Relaxed structures: Cmcm NiB(010) on F-43m ScPdSb(100)

5 cells of NiB(010) on 2 of ScPdSb(100), with [10-2] along [001]; the film is strained by −2.7% and −4.4% in the plane and +3.3% along its normal. The learned potential PET-MAD placed the film on the substrate, for up to three pairs of terminations. DFT then relaxed up to 6 Å on each side of the interface, with the rest of the substrate held and the rest of the film rigid, and the same atoms of each slab alone.

The interface (30 B, 30 Ni, 14 Pd, 14 Sb and 14 Sc atoms), relaxed in r2SCAN+rVV10:
102
Lattice="4.4745 4.4745 0 -4.4745 4.4745 0 0 0 46.08" pbc="T T F"
Pd -2.234 4.467 6.869
Sb 2.239 2.369 7.98
Sb 2.238 6.57 7.984
Sc 0.072 4.474 8.14
Sc 4.404 4.475 8.138
Pd 0.001 2.236 9.667
Pd 0 6.711 9.668
Sc 2.238 2.242 11.204
Sb -4.474 4.473 11.234
Sb -0.002 4.473 11.235
Sc 2.238 6.709 11.203
Pd -2.237 4.474 12.79
Pd 2.237 4.474 12.79
Sc 0 0 14.372
Sb -2.237 2.237 14.372
Sb 2.237 2.237 14.372
Sc 0 4.474 14.372
Pd 0 2.237 15.954
Pd 0 6.712 15.954
Sb 0 0 17.536
Sc -2.237 2.237 17.536
Sc 2.237 2.237 17.536
Sb 0 4.474 17.536
Pd -2.237 4.474 19.118
Pd 2.237 4.474 19.118
Sc 0 0 20.7
Sb -2.237 2.237 20.7
Sb 2.237 2.237 20.7
Sc 0 4.474 20.7
Pd 0 2.237 22.282
Pd 0 6.712 22.282
Sc 2.237 2.249 23.835
Sc 2.233 6.701 23.825
Sb -0.002 4.472 23.876
Sb 4.461 4.477 23.881
Pd -2.247 4.495 25.376
Pd 2.23 4.455 25.447
Sb 2.145 6.732 26.876
Sb -2.247 6.692 26.957
Sc -0.074 4.708 27.167
Sc 0.047 8.719 27.224
Pd -0.102 2.257 28.152
Ni -2.114 3.159 29.55
Ni -2.71 5.788 29.593
Ni -0.22 6.715 29.63
Ni 0.781 4.122 29.742
Ni 3.306 4.876 29.72
B -3.817 4.094 30.063
B -1.037 4.857 30.11
B -0.194 2.256 30.248
B 2.501 3.127 30.233
B 1.572 5.865 30.226
B -1.545 1.829 31.232
B 1.152 2.675 31.244
B -2.434 4.471 31.166
B -0.61 8.065 31.246
B 0.227 5.395 31.268
Ni 0.27 0.885 31.843
Ni -1.547 6.266 31.844
Ni 1.153 7.187 31.844
Ni -0.66 3.612 31.852
Ni 2.047 4.489 31.873
Ni -1.533 1.807 33.38
Ni 1.142 2.693 33.38
Ni -2.434 4.488 33.376
Ni 0.248 5.389 33.378
Ni -0.64 8.062 33.376
B 0.253 0.903 33.972
B -0.645 3.596 33.975
B 2.041 4.487 33.974
B -1.539 6.275 33.972
B 1.146 7.175 33.973
B -1.986 3.145 35.015
B 0.699 4.04 35.015
B 3.383 4.935 35.015
B -2.881 5.83 35.015
B -0.196 6.725 35.015
Ni -0.195 2.249 35.594
Ni 2.49 3.144 35.594
Ni -3.775 4.039 35.594
Ni -1.09 4.934 35.594
Ni 1.595 5.829 35.594
Ni -1.985 3.143 37.119
Ni 0.699 4.038 37.119
Ni 3.384 4.933 37.119
Ni -2.88 5.828 37.119
Ni -0.196 6.723 37.119
B -0.195 2.251 37.739
B 2.489 3.146 37.739
B -3.775 4.041 37.739
B -1.09 4.936 37.739
B 1.595 5.831 37.739
B -1.538 1.804 38.81
B 1.147 2.699 38.81
B -2.433 4.489 38.81
B 0.252 5.383 38.81
B -0.643 8.068 38.81
Ni 0.253 0.91 39.258
Ni -0.642 3.595 39.258
Ni 2.043 4.489 39.258
Ni -1.537 6.279 39.258
Ni 1.148 7.174 39.258

The strained slab of Cmcm NiB(010) alone (30 B and 30 Ni atoms), relaxed in r2SCAN+rVV10:
60
Lattice="4.4745 4.4745 0 -4.4745 4.4745 0 0 0 23.04" pbc="T T F"
Ni -1.994 3.145 6.726
Ni 0.69 4.04 6.726
Ni 3.375 4.935 6.726
Ni -2.889 5.83 6.726
Ni -0.204 6.725 6.726
B -0.204 2.25 7.169
B 2.48 3.145 7.169
B -3.784 4.04 7.169
B -1.099 4.935 7.169
B 1.585 5.83 7.169
B -1.547 1.803 8.249
B 1.138 2.698 8.249
B -2.442 4.487 8.249
B 0.243 5.382 8.249
B -0.652 8.067 8.249
Ni 0.243 0.908 8.891
Ni -0.652 3.593 8.891
Ni 2.033 4.488 8.891
Ni -1.547 6.277 8.891
Ni 1.138 7.172 8.891
Ni -1.547 1.803 10.409
Ni 1.138 2.698 10.409
Ni -2.442 4.488 10.409
Ni 0.243 5.383 10.409
Ni -0.652 8.067 10.409
B 0.243 0.907 10.996
B -0.652 3.592 10.996
B 2.033 4.487 10.996
B -1.546 6.277 10.996
B 1.138 7.172 10.996
B -1.994 3.145 12.039
B 0.691 4.04 12.039
B 3.375 4.935 12.039
B -2.889 5.83 12.039
B -0.204 6.725 12.039
Ni -0.203 2.249 12.618
Ni 2.482 3.144 12.618
Ni -3.783 4.039 12.618
Ni -1.098 4.934 12.618
Ni 1.587 5.828 12.618
Ni -1.994 3.143 14.143
Ni 0.691 4.038 14.143
Ni 3.376 4.933 14.143
Ni -2.888 5.828 14.143
Ni -0.204 6.723 14.143
B -0.203 2.251 14.764
B 2.481 3.146 14.764
B -3.783 4.041 14.764
B -1.098 4.936 14.764
B 1.586 5.83 14.764
B -1.546 1.804 15.835
B 1.139 2.699 15.835
B -2.441 4.488 15.835
B 0.244 5.383 15.835
B -0.651 8.068 15.835
Ni 0.245 0.91 16.283
Ni -0.65 3.594 16.283
Ni 2.034 4.489 16.283
Ni -1.545 6.279 16.283
Ni 1.14 7.174 16.283
